Relaxed structures: Pm-3m TmIn3(100) on Fm-3m Au(100)

2 cells of TmIn3(100) on 5 of Au(100), with [01-1] along [01-3]; the film is strained by +0.9% and +0.9% in the plane and −0.7% along its normal. The learned potential PET-MAD placed the film on the substrate, for up to three pairs of terminations. DFT then relaxed up to 6 Å on each side of the interface, with the rest of the substrate held and the rest of the film rigid, and the same atoms of each slab alone.

The interface (30 Au, 18 In and 6 Tm atoms), relaxed in r2SCAN+rVV10:
54
Lattice="2.9074 5.8147 0 -5.8147 2.9074 0 0 0 38.4" pbc="T T F"
Au -1.451 1.448 7.088
Au -4.358 4.355 7.088
Au -1.451 4.355 7.088
Au 1.456 4.355 7.088
Au -1.451 7.262 7.088
Au -2.906 2.9 9.125
Au 0.001 2.9 9.125
Au -2.906 5.807 9.125
Au 0.001 5.807 9.125
Au -2.906 8.715 9.125
Au -1.447 1.457 11.192
Au -4.354 4.364 11.192
Au -1.447 4.364 11.192
Au 1.46 4.364 11.192
Au -1.447 7.271 11.192
Au -0.002 2.929 13.242
Au -2.92 5.808 13.239
Au 0.024 5.826 13.24
Au -2.892 8.707 13.238
Au -2.899 2.909 13.259
Au -1.378 1.369 15.27
Au -4.419 4.444 15.271
Au -1.369 4.431 15.272
Au -1.537 7.205 15.269
Au 1.458 4.36 15.471
Au -2.902 2.899 16.957
Au -0.203 3.147 17.584
Au -3.154 5.601 17.602
Au 0.235 6.012 17.58
Au -2.699 8.481 17.599
In -0.022 1.464 19.725
Tm -2.923 2.939 19.658
Tm 1.444 4.367 19.685
In -1.454 5.838 19.724
In 0.792 6.594 21.949
In -0.774 3.731 21.95
In -3.727 5.071 21.954
In -2.159 7.934 21.952
In -0.013 1.47 24.216
Tm -2.92 2.924 24.218
Tm 1.44 4.379 24.199
In -1.467 5.832 24.215
In -0.74 3.651 26.462
In -3.647 5.105 26.462
In 0.714 6.559 26.462
In -2.194 8.012 26.462
Tm -2.923 2.922 28.716
Tm 1.438 4.376 28.716
In -0.016 1.471 28.841
In -1.47 5.832 28.841
In -0.739 3.649 31.174
In -3.645 5.102 31.173
In 0.716 6.556 31.173
In -2.193 8.01 31.174

The strained slab of Pm-3m TmIn3(100) alone (18 In and 6 Tm atoms), relaxed in r2SCAN+rVV10:
24
Lattice="2.9074 5.8147 0 -5.8147 2.9074 0 0 0 25.6" pbc="T T F"
In -0.013 1.47 7.057
In -1.466 5.831 7.057
Tm -2.92 2.924 7.239
Tm 1.441 4.378 7.239
In -0.739 3.651 9.393
In -3.647 5.105 9.393
In 0.714 6.558 9.393
In -2.193 8.012 9.393
In -0.011 1.47 11.686
Tm -2.919 2.924 11.678
Tm 1.442 4.378 11.678
In -1.465 5.831 11.686
In -0.738 3.651 13.931
In -3.645 5.105 13.931
In 0.716 6.558 13.931
In -2.191 8.012 13.931
Tm -2.92 2.922 16.184
Tm 1.441 4.376 16.184
In -0.014 1.471 16.309
In -1.468 5.832 16.309
In -0.737 3.648 18.643
In -3.643 5.102 18.642
In 0.718 6.556 18.642
In -2.191 8.009 18.643

The interface (30 Au, 18 In and 6 Tm atoms), relaxed in r2SCAN+rVV10:
54
Lattice="2.9074 5.8147 0 -5.8147 2.9074 0 0 0 38.4" pbc="T T F"
Au -1.451 1.448 7.078
Au -4.358 4.355 7.078
Au -1.451 4.355 7.078
Au 1.456 4.355 7.078
Au -1.451 7.262 7.078
Au -2.906 2.9 9.115
Au 0.001 2.9 9.115
Au -2.906 5.807 9.115
Au 0.001 5.807 9.115
Au -2.906 8.715 9.115
Au -1.447 1.457 11.182
Au -4.354 4.364 11.182
Au -1.447 4.364 11.182
Au 1.46 4.364 11.182
Au -1.447 7.271 11.182
Au -5.798 2.913 13.229
Au -2.894 2.907 13.24
Au 0.004 2.913 13.234
Au -2.913 5.826 13.242
Au -0.008 5.818 13.229
Au -1.461 1.44 15.272
Au -4.34 4.343 15.294
Au -1.472 4.394 15.296
Au 1.462 4.386 15.279
Au -1.454 7.272 15.328
Au -0.003 2.913 17.236
Au -5.794 2.937 17.409
Au -2.868 2.88 17.416
Au -0.027 5.796 17.418
Au -2.955 5.855 17.441
In -1.439 7.271 19.48
In -2.86 4.341 19.748
In 1.462 5.782 19.744
In 0.033 2.866 19.876
In -2.161 2.157 21.968
Tm -5.065 3.534 22.041
Tm -0.7 5.12 22.044
In -3.603 6.497 21.966
In 0.025 2.873 24.237
In -2.884 4.327 24.251
In 1.479 5.78 24.259
In -1.43 7.234 24.274
In -2.156 2.146 26.484
Tm -5.064 3.6 26.484
Tm -0.703 5.053 26.484
In -3.61 6.507 26.484
In 0.02 2.874 28.801
In -2.885 4.327 28.802
In 1.476 5.78 28.802
In -1.434 7.235 28.801
Tm -5.067 3.6 31.011
Tm -0.706 5.054 31.011
In -2.161 2.146 31.165
In -3.614 6.507 31.165

The strained slab of Pm-3m TmIn3(100) alone (18 In and 6 Tm atoms), relaxed in r2SCAN+rVV10:
24
Lattice="2.9074 5.8147 0 -5.8147 2.9074 0 0 0 25.6" pbc="T T F"
In 0.024 2.868 7.078
In -2.885 4.323 7.077
In 1.477 5.774 7.076
In -1.432 7.229 7.077
In -2.159 2.141 9.386
In -3.612 6.503 9.391
Tm -5.066 3.595 9.501
Tm -0.705 5.048 9.501
In 0.022 2.869 11.71
In -2.885 4.321 11.71
In 1.476 5.777 11.71
In -1.431 7.229 11.71
In -2.157 2.142 13.962
Tm -5.065 3.596 13.962
Tm -0.704 5.049 13.962
In -3.611 6.503 13.962
In 0.019 2.87 16.279
In -2.886 4.322 16.279
In 1.475 5.776 16.279
In -1.434 7.231 16.279
Tm -5.068 3.596 18.489
Tm -0.707 5.05 18.489
In -2.162 2.142 18.643
In -3.615 6.503 18.643
